Relaxed crystal structures

Au5VO4 (I-4m2), relaxed in r2SCAN+U:
{"group": "I-4m2", "cell": {"a": 9.062, "c": 3.753}, "sites": [["Au", "2a", 0, 0, 0], ["Au", "8g", 0.3323, 0.3323, 0], ["V", "2c", 0, 0.5, 0.25], ["O", "8i", 0.3215, 0, 0.4907]]}

Au5VO4 (P-1), relaxed in r2SCAN+U:
{"group": "P-1", "cell": {"a": 5.302, "b": 5.1, "c": 14.321, "alpha": 89.81, "beta": 82.99, "gamma": 60.59}, "sites": [["Au", "1c", 0, 0.5, 0], ["Au", "1b", 0, 0, 0.5], ["Au", "2i", 0.3367, 0.3236, 0.5], ["Au", "2i", 0.3813, -0.0366, 0.3425], ["Au", "2i", 0.721, 0.3461, 0.3398], ["Au", "2i", 1.1055, 0.5794, 0.339], ["V", "2i", 0.1285, 0.9051, 0.1462], ["O", "2i", 0.961, 0.2089, 0.0809], ["O", "2i", 0.2265, 0.5671, 0.0869], ["O", "2i", 0.8765, -0.0536, 0.2475], ["O", "2i", 0.4223, 0.8774, 0.1861]]}

Au5VO4 (P-1), relaxed in r2SCAN+U:
{"group": "P-1", "cell": {"a": 5.075, "b": 5.124, "c": 60.318, "alpha": 88.87, "beta": 89.07, "gamma": 58.99}, "sites": [["Au", "1c", 0, 0.5, 0], ["Au", "2i", 0.4781, 0.9859, 0.0734], ["Au", "2i", 0.9556, 0.4722, 0.1468], ["Au", "2i", 0.4302, 0.9631, 0.2203], ["Au", "2i", 0.0492, 0.1846, 0.3047], ["Au", "2i", 0.4065, 0.5182, 0.3042], ["Au", "2i", 0.689, 0.8707, 0.3045], ["Au", "2i", 0.0341, 0.8364, 0.3433], ["Au", "2i", 0.3654, 0.1674, 0.3428], ["Au", "2i", 0.697, 0.5013, 0.3433], ["Au", "2i", 0.0237, 0.4967, 0.3818], ["Au", "2i", 0.3574, 0.8302, 0.3827], ["Au", "2i", 0.6883, 0.1633, 0.3824], ["Au", "2i", 0.0144, 0.1659, 0.4214], ["Au", "2i", 0.3474, 0.4965, 0.4215], ["Au", "2i", 0.6835, 0.8292, 0.4216], ["Au", "2i", 0.008, 0.8325, 0.4607], ["Au", "2i", 0.3408, 0.1647, 0.4608], ["Au", "2i", 0.6738, 0.4992, 0.4608], ["Au", "1g", 0, 0.5, 0.5], ["Au", "2i", 0.3336, 0.8332, 0.5001], ["V", "2i", 0.9617, 1.0177, 0.0366], ["V", "2i", 0.9945, 0.9543, 0.1103], ["V", "2i", 0.9172, 0.99, 0.1834], ["V", "2i", 0.9455, 0.922, 0.2571], ["O", "2i", 0.8252, 0.282, 0.0154], ["O", "2i", 0.0139, 0.6769, 0.0281], ["O", "2i", 0.6955, 0.1591, 0.0577], ["O", "2i", 0.3086, 0.9578, 0.0453], ["O", "2i", 0.2608, 0.8127, 0.0892], ["O", "2i", 0.6477, 0.0141, 0.1016], ["O", "2i", 0.1307, 0.6902, 0.1315], ["O", "2i", 0.9425, 0.2951, 0.1187], ["O", "2i", 0.781, 0.2539, 0.1621], ["O", "2i", -0.0316, 0.6495, 0.175], ["O", "2i", 0.6507, 0.1328, 0.2045], ["O", "2i", 0.2647, 0.9287, 0.192], ["O", "2i", 0.2106, 0.792, 0.2359], ["O", "2i", 0.5878, 0.0019, 0.2486], ["O", "2i", 0.0612, 0.6479, 0.2787], ["O", "2i", 0.9042, 0.23, 0.2693]]}

Au5VO4 (P-1), relaxed in r2SCAN+U:
{"group": "P-1", "cell": {"a": 5.081, "b": 4.991, "c": 64.967, "alpha": 86.23, "beta": 87.56, "gamma": 50.29}, "sites": [["Au", "1c", 0, 0.5, 0], ["Au", "2i", 0.5017, 0.9392, 0.0699], ["Au", "2i", 1.0043, 0.3776, 0.1398], ["Au", "2i", 0.5077, 0.815, 0.2096], ["Au", "2i", 0.7712, 0.4693, 0.2792], ["Au", "2i", 0.5161, 0.1405, 0.2918], ["Au", "2i", 0.2003, 0.8394, 0.3051], ["Au", "2i", 0.8906, 0.5426, 0.3192], ["Au", "2i", 0.5985, 0.2276, 0.3331], ["Au", "2i", 0.2904, 0.925, 0.3472], ["Au", "2i", -0.0019, 0.6059, 0.3607], ["Au", "2i", 0.6936, 0.3, 0.3747], ["Au", "2i", 0.3996, 0.985, 0.3889], ["Au", "2i", 0.0953, 0.677, 0.4026], ["Au", "2i", 0.7977, 0.3636, 0.4164], ["Au", "2i", 0.4966, 0.055, 0.4305], ["Au", "2i", 0.1986, 0.7428, 0.4444], ["Au", "2i", 0.8978, 0.4325, 0.4582], ["Au", "2i", 0.5992, 0.1214, 0.4721], ["Au", "2i", 0.2992, 0.8115, 0.4862], ["Au", "1g", 0, 0.5, 0.5], ["V", "2i", 1.0016, 0.9696, 0.0351], ["V", "2i", 1.0018, 0.9087, 0.1047], ["V", "2i", 1.0079, 0.8462, 0.1748], ["V", "2i", 1.004, 0.7897, 0.2443], ["O", "2i", 0.8305, 0.288, 0.0156], ["O", "2i", 0.1009, 0.6004, 0.0258], ["O", "2i", 0.7052, 0.1177, 0.0544], ["O", "2i", 0.367, 0.874, 0.0441], ["O", "2i", 0.2981, 0.7608, 0.0853], ["O", "2i", 0.6364, 0.0043, 0.0957], ["O", "2i", 0.1731, 0.5902, 0.1241], ["O", "2i", 0.9023, 0.2779, 0.114], ["O", "2i", 0.8352, 0.1651, 0.1554], ["O", "2i", 0.1068, 0.4771, 0.1656], ["O", "2i", 0.7139, -0.0077, 0.1944], ["O", "2i", 0.3736, 0.7517, 0.1837], ["O", "2i", 0.2982, 0.6423, 0.2249], ["O", "2i", 0.6379, -0.1253, 0.2358], ["O", "2i", 0.1646, 0.4804, 0.2652], ["O", "2i", 0.8952, 0.1511, 0.2537]]}

Au5VO4 (I-4), relaxed in r2SCAN+U:
{"group": "I-4", "cell": {"a": 8.97, "c": 4.047}, "sites": [["Au", "2a", 0, 0, 0], ["Au", "8g", 0.1185, 0.1788, 0.5142], ["V", "2c", 0, 0.5, 0.25], ["O", "8g", 0.1331, 0.4084, 0.482]]}

Au5VO4 (P-1), relaxed in r2SCAN+U:
{"group": "P-1", "cell": {"a": 5.025, "b": 5.013, "c": 65.742, "alpha": 92.68, "beta": 93.02, "gamma": 50.05}, "sites": [["Au", "1c", 0, 0.5, 0], ["Au", "2i", 0.5367, 0.019, 0.0692], ["Au", "2i", 0.0741, 0.5372, 0.1383], ["Au", "2i", 0.6114, 0.0552, 0.2074], ["Au", "2i", -0.0251, 0.7029, 0.2784], ["Au", "2i", 0.3407, 0.948, 0.2929], ["Au", "2i", 0.6619, 0.2515, 0.3055], ["Au", "2i", -0.0177, 0.5534, 0.3193], ["Au", "2i", 0.2957, 0.8594, 0.3338], ["Au", "2i", 0.6031, 0.1653, 0.3476], ["Au", "2i", 0.9149, 0.4678, 0.3612], ["Au", "2i", 0.222, 0.7709, 0.375], ["Au", "2i", 0.5318, 0.0717, 0.3891], ["Au", "2i", 0.8403, 0.3753, 0.4029], ["Au", "2i", 0.1499, 0.6796, 0.4167], ["Au", "2i", 0.4575, 0.983, 0.4306], ["Au", "2i", 0.7657, 0.2861, 0.4446], ["Au", "2i", 0.0742, 0.5899, 0.4584], ["Au", "2i", 0.3829, 0.8937, 0.4722], ["Au", "2i", 0.6916, 0.1967, 0.4862], ["Au", "1g", 0, 0.5, 0.5], ["V", "2i", 0.0186, 0.0094, 0.0346], ["V", "2i", 0.0547, 0.0284, 0.1037], ["V", "2i", 0.0944, 0.0458, 0.1729], ["V", "2i", 0.1241, 0.0725, 0.2417], ["O", "2i", 0.8388, 0.304, 0.0154], ["O", "2i", 0.1095, 0.6328, 0.0256], ["O", "2i", 0.7292, 0.1839, 0.0538], ["O", "2i", 0.3956, 0.9181, 0.0436], ["O", "2i", 0.344, 0.854, 0.0845], ["O", "2i", 0.6777, 0.1197, 0.0947], ["O", "2i", 0.2347, 0.7337, 0.1229], ["O", "2i", 0.9637, 0.4051, 0.1127], ["O", "2i", 0.913, 0.3409, 0.1537], ["O", "2i", 0.185, 0.6693, 0.1639], ["O", "2i", 0.8075, 0.2186, 0.1923], ["O", "2i", 0.4717, 0.9554, 0.1816], ["O", "2i", 0.4119, 0.8952, 0.2224], ["O", "2i", 0.7473, 0.1528, 0.2333], ["O", "2i", 0.3081, 0.783, 0.2623], ["O", "2i", 0.0305, 0.4385, 0.2509]]}

Au5VO4 (P2/c), no spin, relaxed in r2SCAN+U:
{"group": "P2/c", "cell": {"a": 55.269, "b": 4.161, "c": 5.594, "beta": 90.58}, "sites": [["Au", "2a", 0, 0, 0], ["Au", "2b", 0.5, 0.5, 0], ["Au", "4g", 0.027, 0.5, 0.2529], ["Au", "4g", 0.0544, 0, 0.0058], ["Au", "4g", 0.081, 0.4999, 0.2585], ["Au", "4g", 0.1083, 0, 0.0114], ["Au", "4g", 0.1355, 0.4998, 0.7643], ["Au", "4g", 0.1596, 0, 0.0167], ["Au", "4g", 0.2788, 0.028, 0.5362], ["Au", "4g", 0.3312, 0.2498, 0.259], ["Au", "4g", 0.3837, 0.469, 0.9808], ["V", "4g", 0.2202, 0.1039, 0.2727], ["V", "4g", 0.4419, 0.3936, 0.2442], ["O", "4g", 0.1992, 0.0003, 0.0207], ["O", "4g", 0.2204, 0.484, 0.2733], ["O", "4g", 0.2429, 0.0049, 0.0237], ["O", "4g", 0.3148, 0.0939, 0.5601], ["O", "4g", 0.3477, 0.407, 0.9588], ["O", "4g", 0.4199, 0.4966, 0.4931], ["O", "4g", 0.4418, 0.0137, 0.244], ["O", "4g", 0.4637, 0.4999, 0.4963]]}
